Relaxed point defects in OsHf2Si2 (P4/mbm)

Each is one defect in a periodic cell, named by the atoms that it adds and removes. Nearby atoms may have rearranged, and its site needn't be the most stable one. Unless it was free, the lattice is the bulk crystal's, which may come from another functional.

One Hf vacancy (Hf23Os12Si24), relaxed in r2SCAN:
59
Lattice="6.2667 -6.2667 4.123 -6.2667 -6.2667 -4.123 -6.2667 0 -16.492" pbc="T T T"
Hf -10.493 -5.224 -18.548
Si -10.275 -7.129 -16.494
Si -8.589 -5.452 -16.494
Si -7.09 -2.274 -16.505
Si -7.072 -8.557 -16.437
Os -6.292 -6.244 -16.227
Hf -7.431 -4.156 -14.456
Hf -8.365 -7.353 -14.441
Hf -4.182 -5.113 -14.425
Hf -5.216 -2.02 -14.437
Os -6.313 -6.231 -12.654
Os -3.115 -9.425 -12.64
Si -4.086 -7.202 -12.548
Si -5.435 -10.188 -12.428
Si -7.091 -8.537 -12.413
Si -2.32 -5.453 -12.376
Si -8.598 -5.413 -12.384
Si -5.448 -3.95 -12.388
Os -3.144 -3.148 -12.364
Hf -4.29 -11.475 -10.348
Hf -5.182 -8.316 -10.322
Hf -2.084 -7.349 -10.345
Hf -4.25 -5.203 -10.349
Hf -1.116 -4.237 -10.324
Hf -5.193 -2.065 -10.309
Os -3.138 -9.396 -8.307
Si -0.863 -8.522 -8.257
Os -6.266 -6.281 -8.31
Si -2.307 -5.411 -8.255
Si -3.983 -7.109 -8.246
Os -0.027 -6.245 -8.23
Si -5.414 -3.995 -8.247
Os -3.143 -3.131 -8.182
Hf -1.101 -10.497 -6.196
Hf -5.145 -8.337 -6.18
Hf -2.04 -7.344 -6.179
Hf -1.103 -4.203 -6.183
Hf -2.058 -1.1 -6.17
Hf -4.226 -5.175 -6.15
Os -3.12 -9.415 -4.138
Si -0.841 -8.568 -4.118
Si -3.969 -7.126 -4.115
Si 2.273 -7.113 -4.126
Os -6.265 -6.258 -4.147
Os -0.002 -6.28 -4.064
Si -2.273 -5.45 -4.104
Si 0.867 -3.996 -4.115
Si -0.816 -2.307 -4.109
Os -3.097 -3.165 -3.844
Hf -1.065 -10.495 -2.036
Hf 1.095 -8.308 -2.042
Hf -2.072 -7.42 -2.031
Hf 2.059 -5.207 -2.021
Hf -1.02 -4.292 -2.033
Si 3.968 -5.453 0.012
Si 0.856 -3.959 0.015
Si 0.856 -10.201 0.058
Si 2.207 -7.204 0.172
Hf 4.279 -7.328 2.062

One Os vacancy (Hf24Os11Si24), relaxed in r2SCAN:
59
Lattice="6.2667 -6.2667 4.123 -6.2667 -6.2667 -4.123 -6.2667 0 -16.492" pbc="T T T"
Hf -10.462 -5.144 -18.553
Si -7.118 -8.551 -16.501
Si -10.243 -7.108 -16.497
Si -8.557 -5.433 -16.498
Si -7.106 -2.29 -16.492
Hf -7.362 -4.225 -14.45
Hf -5.197 -8.305 -14.45
Hf -8.314 -7.351 -14.44
Hf -4.231 -5.182 -14.415
Hf -5.159 -2.065 -14.43
Si -5.436 -10.238 -12.374
Os -3.145 -9.425 -12.38
Si -7.123 -8.555 -12.37
Si -3.998 -7.113 -12.38
Si -8.563 -5.412 -12.373
Si -2.298 -5.432 -12.374
Si -5.447 -3.98 -12.372
Os -3.167 -3.13 -12.38
Os -6.291 -6.27 -12.337
Hf -4.224 -11.448 -10.319
Hf -5.185 -8.314 -10.314
Hf -2.086 -7.39 -10.315
Hf -4.223 -5.18 -10.33
Hf -1.124 -4.196 -10.317
Hf -5.175 -2.049 -10.314
Os 0.001 -6.267 -8.418
Os -3.134 -9.388 -8.247
Si -0.852 -8.551 -8.242
Si -3.981 -7.1 -8.247
Si -2.286 -5.433 -8.245
Si -5.415 -3.982 -8.25
Os -3.133 -3.145 -8.245
Os -6.268 -6.267 -8.074
Hf -1.092 -10.484 -6.178
Hf -5.142 -8.338 -6.175
Hf -2.043 -7.354 -6.162
Hf -4.181 -5.144 -6.177
Hf -1.081 -4.22 -6.178
Hf -2.043 -1.086 -6.173
Os 0.025 -6.264 -4.155
Os -3.1 -9.403 -4.112
Si -0.82 -8.553 -4.12
Si -3.969 -7.101 -4.118
Si 2.297 -7.122 -4.119
Si -2.269 -5.42 -4.112
Si 0.857 -3.978 -4.122
Os -3.122 -3.109 -4.112
Si -0.831 -2.295 -4.118
Hf -1.108 -10.469 -2.062
Hf -2.036 -7.351 -2.077
Hf 2.047 -5.182 -2.052
Hf 1.095 -8.309 -2.042
Hf -1.07 -4.229 -2.042
Si 0.839 -10.243 0
Si 2.29 -7.101 0.006
Os 0 -6.267 0
Si 3.976 -5.426 0.005
Si 0.851 -3.982 0.009
Hf 4.195 -7.39 2.061

One Si vacancy (Hf24Os12Si23), relaxed in r2SCAN:
59
Lattice="6.2667 -6.2667 4.123 -6.2667 -6.2667 -4.123 -6.2667 0 -16.492" pbc="T T T"
Hf -10.508 -5.186 -18.563
Si -7.136 -8.559 -16.512
Si -10.25 -7.112 -16.497
Si -8.56 -5.431 -16.498
Si -7.106 -2.282 -16.498
Hf -5.135 -8.251 -14.649
Hf -8.312 -7.358 -14.426
Hf -4.28 -5.211 -14.445
Hf -7.398 -4.191 -14.423
Hf -5.18 -2.053 -14.432
Si -5.406 -10.215 -12.393
Os -3.126 -9.405 -12.393
Si -7.076 -8.544 -12.386
Si -4.008 -7.142 -12.418
Os -6.272 -6.26 -12.366
Si -2.306 -5.427 -12.393
Si -5.438 -3.974 -12.363
Os -3.152 -3.139 -12.386
Si -8.555 -5.423 -12.342
Hf -4.222 -11.453 -10.31
Hf -5.167 -8.306 -10.295
Hf -2.046 -7.35 -10.319
Hf -4.232 -5.189 -10.317
Hf -1.091 -4.208 -10.327
Hf -5.165 -2.044 -10.301
Os 0.002 -6.248 -8.252
Si -2.284 -5.417 -8.252
Os -3.119 -9.4 -8.229
Si -0.841 -8.539 -8.232
Si -3.968 -7.108 -8.24
Os -6.252 -6.248 -8.231
Si -5.394 -3.951 -8.232
Os -3.107 -3.126 -8.233
Hf -5.174 -8.312 -6.186
Hf -2.038 -7.351 -6.162
Hf -4.218 -5.173 -6.182
Hf -1.046 -4.244 -6.197
Hf -2.058 -1.134 -6.169
Hf -1.099 -10.504 -6.107
Os -3.116 -9.395 -4.118
Si -0.809 -8.547 -4.103
Si -3.984 -7.114 -4.126
Si 2.275 -7.125 -4.078
Os 0.003 -6.26 -4.092
Si -2.292 -5.417 -4.125
Si 0.861 -3.972 -4.116
Os -3.121 -3.142 -4.117
Si -0.845 -2.278 -4.122
Hf -1.103 -10.5 -2.118
Hf -2.055 -7.359 -2.08
Hf -1.09 -4.214 -2.063
Hf 2.017 -5.199 -2.034
Hf 1.144 -8.261 -1.875
Si 0.831 -10.251 -0.015
Os -0.016 -6.253 -0.03
Si 3.881 -5.525 0.007
Si 0.852 -3.984 0.001
Hf 4.196 -7.389 2.042
Os 6.255 -6.266 4.107
